Relaxed structures: P42/mnm IrO2(100) on P63/mmc Be(0001)

5 cells of IrO2(100) on 16 of Be(0001), with [010] along [11-20]; the film is strained by +1.2% and −0.8% in the plane and −0.3% along its normal. The learned potential PET-MAD placed the film on the substrate, for up to three pairs of terminations. DFT then relaxed up to 6 Å on each side of the interface, with the rest of the substrate held and the rest of the film rigid, and the same atoms of each slab alone.

The interface (96 Be, 30 Ir and 60 O atoms), relaxed in r2SCAN+rVV10:
186
Lattice="4.5228 0 0 0 15.6675 0 0 0 38.4" pbc="T T F"
Be 2.261 1.306 7.486
Be 4.522 1.306 7.486
Be 1.13 3.265 7.486
Be 3.391 3.265 7.486
Be 2.261 5.223 7.486
Be 4.522 5.223 7.486
Be 1.13 7.182 7.486
Be 3.391 7.182 7.486
Be 2.261 9.14 7.486
Be 4.522 9.14 7.486
Be 1.13 11.099 7.486
Be 3.391 11.099 7.486
Be 2.261 13.057 7.486
Be 4.522 13.057 7.486
Be 1.13 15.015 7.486
Be 3.391 15.015 7.486
Be 1.131 0.656 9.316
Be 3.392 0.656 9.316
Be 0 2.614 9.316
Be 2.261 2.614 9.316
Be 1.131 4.573 9.316
Be 3.392 4.573 9.316
Be 0 6.531 9.316
Be 2.261 6.531 9.316
Be 1.131 8.49 9.316
Be 3.392 8.49 9.316
Be 0 10.448 9.316
Be 2.261 10.448 9.316
Be 1.131 12.407 9.316
Be 3.392 12.407 9.316
Be 0 14.365 9.316
Be 2.261 14.365 9.316
Be 0.003 1.307 11.101
Be 2.264 1.307 11.101
Be 1.134 3.266 11.101
Be 3.395 3.266 11.101
Be 0.003 5.224 11.101
Be 2.264 5.224 11.101
Be 1.134 7.183 11.101
Be 3.395 7.183 11.101
Be 0.003 9.141 11.101
Be 2.264 9.141 11.101
Be 1.134 11.099 11.101
Be 3.395 11.099 11.101
Be 0.003 13.058 11.101
Be 2.264 13.058 11.101
Be 1.134 15.016 11.101
Be 3.395 15.016 11.101
Be 1.164 8.47 12.837
Be 3.394 8.484 12.815
Be 1.155 0.659 12.947
Be 3.417 0.652 12.915
Be 0.006 2.63 12.923
Be 2.264 2.649 12.928
Be 1.127 4.587 12.928
Be 3.393 4.611 12.929
Be 2.259 6.545 12.882
Be 0.011 6.556 12.885
Be 2.27 10.427 12.868
Be 0.006 10.454 12.86
Be 1.142 12.367 12.892
Be 3.396 12.383 12.896
Be 0.021 14.338 12.927
Be 2.266 14.351 12.909
Be 0.054 9.108 14.457
Be 1.149 11.001 14.647
Be 3.395 14.92 14.649
Be 3.381 3.442 14.736
Be 2.238 5.345 14.746
Be 1.1 7.237 14.718
Be 3.397 7.224 14.664
Be 2.28 9.094 14.658
Be 3.41 10.95 14.735
Be 0.03 12.954 14.729
Be 2.264 12.975 14.736
Be 0.027 1.336 14.794
Be 2.369 1.38 14.757
Be 1.144 3.338 14.84
Be 4.52 5.318 14.751
Be 1.127 15.054 14.802
Be 3.902 8.617 16.248
Be 3.558 0.263 16.439
Be 3.457 12.31 16.388
Be 1.288 1.068 16.493
Be 3.516 2.337 16.519
Be 1.167 12.374 16.542
Be 2.41 14.152 16.566
Be 2.466 4.332 16.724
Be 2.425 10.257 16.749
Be 2.41 7.06 16.797
O 1.262 11.065 17.508
O 1.324 13.723 17.746
O 1.377 4.101 17.862
O 1.251 6.929 17.868
Be 4.318 10.813 17.945
O 1.373 1.087 18.044
Be 4.243 6.803 18.04
Be 4.296 13.764 18.012
Be 4.346 4.126 18.106
Be 4.351 1.144 18.242
Ir 3.411 8.864 18.208
Be 1.226 8.41 18.518
Ir 2.603 12.188 18.623
Ir 2.588 2.619 18.727
Ir 2.561 5.596 18.724
Ir 2.6 15.209 18.689
O 3.709 10.654 19.403
O 3.703 4.128 19.529
O 3.66 7.11 19.519
O 3.722 13.662 19.466
O 3.607 1.063 19.585
O 1.169 8.837 19.979
O 1.308 2.599 20.311
O 1.359 12.048 20.255
O 1.35 15.158 20.295
O 1.327 5.695 20.36
Ir 0.403 10.471 21.029
Ir 0.387 7.271 21.095
Ir 0.435 13.585 21.11
Ir 0.415 1.032 21.152
Ir 0.41 4.154 21.166
O 4.002 8.884 21.854
O 4.05 12.01 21.926
O 4.023 2.588 21.971
O 4.046 5.728 21.989
O 4.035 15.13 21.955
O 1.786 1.031 22.516
O 1.776 4.167 22.533
O 1.776 7.323 22.485
O 1.773 10.416 22.456
O 1.782 13.558 22.503
Ir 2.667 2.597 23.345
Ir 2.663 5.743 23.338
Ir 2.678 8.872 23.301
Ir 2.672 11.989 23.315
Ir 2.672 15.127 23.335
O 3.556 1.032 24.168
O 3.556 4.166 24.168
O 3.556 7.299 24.168
O 3.556 10.433 24.168
O 3.556 13.566 24.168
O 1.294 2.6 24.718
O 1.294 5.733 24.718
O 1.294 8.867 24.718
O 1.294 12 24.718
O 1.294 15.134 24.718
Ir 0.406 1.037 25.558
Ir 0.406 4.17 25.558
Ir 0.406 7.304 25.558
Ir 0.406 10.437 25.558
Ir 0.406 13.571 25.558
O 4.055 2.603 26.427
O 4.055 5.736 26.427
O 4.055 8.87 26.427
O 4.055 12.003 26.427
O 4.055 15.136 26.427
O 1.799 1.036 26.934
O 1.799 4.17 26.934
O 1.799 7.303 26.934
O 1.799 10.437 26.934
O 1.799 13.57 26.934
Ir 2.673 2.603 27.803
Ir 2.673 5.737 27.803
Ir 2.673 8.87 27.803
Ir 2.673 12.004 27.803
Ir 2.673 15.137 27.803
O 3.532 1.036 28.688
O 3.532 4.17 28.688
O 3.532 7.304 28.688
O 3.532 10.437 28.688
O 3.532 13.57 28.688
O 1.299 2.602 29.176
O 1.299 5.735 29.176
O 1.299 8.869 29.176
O 1.299 12.002 29.176
O 1.299 15.136 29.176
Ir 0.379 1.036 30.029
Ir 0.379 4.169 30.029
Ir 0.379 7.303 30.029
Ir 0.379 10.436 30.029
Ir 0.379 13.57 30.029
O 4.375 2.603 31.045
O 4.375 5.736 31.045
O 4.375 8.87 31.045
O 4.375 12.003 31.045
O 4.375 15.137 31.045

The strained slab of P42/mnm IrO2(100) alone (30 Ir and 60 O atoms), relaxed in r2SCAN+rVV10:
90
Lattice="4.5228 0 0 0 15.6675 0 0 0 26.88" pbc="T T F"
O 2.037 1.062 6.942
O 2.037 4.196 6.942
O 2.037 7.33 6.942
O 2.037 10.463 6.942
O 2.037 13.596 6.942
Ir 2.737 2.629 7.863
Ir 2.737 5.762 7.863
Ir 2.737 8.896 7.863
Ir 2.737 12.03 7.863
Ir 2.737 15.163 7.863
O 3.693 1.062 8.669
O 3.693 4.196 8.67
O 3.692 7.329 8.669
O 3.693 10.463 8.67
O 3.693 13.596 8.669
O 1.434 2.63 9.281
O 1.434 5.763 9.281
O 1.434 8.897 9.281
O 1.434 12.03 9.281
O 1.434 15.164 9.281
Ir 0.505 1.063 10.085
Ir 0.505 4.196 10.085
Ir 0.505 7.33 10.085
Ir 0.505 10.464 10.085
Ir 0.505 13.597 10.085
O 4.143 2.63 10.937
O 4.143 5.763 10.937
O 4.143 8.897 10.937
O 4.143 12.03 10.937
O 4.143 15.164 10.937
O 1.891 1.063 11.484
O 1.891 4.197 11.484
O 1.891 7.33 11.484
O 1.891 10.464 11.484
O 1.891 13.597 11.484
Ir 2.77 2.63 12.33
Ir 2.77 5.763 12.33
Ir 2.77 8.896 12.33
Ir 2.77 12.03 12.33
Ir 2.77 15.164 12.33
O 3.656 1.063 13.168
O 3.656 4.197 13.168
O 3.656 7.33 13.168
O 3.656 10.463 13.168
O 3.656 13.597 13.168
O 1.394 2.631 13.718
O 1.394 5.764 13.718
O 1.394 8.898 13.718
O 1.394 12.031 13.718
O 1.394 15.165 13.718
Ir 0.506 1.068 14.558
Ir 0.506 4.201 14.558
Ir 0.506 7.335 14.558
Ir 0.506 10.468 14.558
Ir 0.506 13.602 14.558
O 4.155 2.633 15.428
O 4.155 5.767 15.428
O 4.155 8.9 15.428
O 4.155 12.034 15.428
O 4.155 15.167 15.428
O 1.899 1.067 15.935
O 1.899 4.2 15.935
O 1.899 7.334 15.935
O 1.899 10.467 15.935
O 1.899 13.601 15.935
Ir 2.772 2.634 16.804
Ir 2.772 5.768 16.804
Ir 2.772 8.901 16.804
Ir 2.772 12.035 16.804
Ir 2.772 15.168 16.804
O 3.632 1.067 17.688
O 3.632 4.201 17.688
O 3.632 7.334 17.688
O 3.632 10.468 17.688
O 3.632 13.601 17.688
O 1.399 2.633 18.176
O 1.399 5.766 18.176
O 1.399 8.9 18.176
O 1.399 12.033 18.176
O 1.399 15.167 18.176
Ir 0.479 1.067 19.029
Ir 0.479 4.2 19.029
Ir 0.479 7.334 19.029
Ir 0.479 10.467 19.029
Ir 0.479 13.601 19.029
O 4.475 2.634 20.046
O 4.475 5.767 20.046
O 4.475 8.901 20.046
O 4.475 12.034 20.046
O 4.475 15.168 20.046
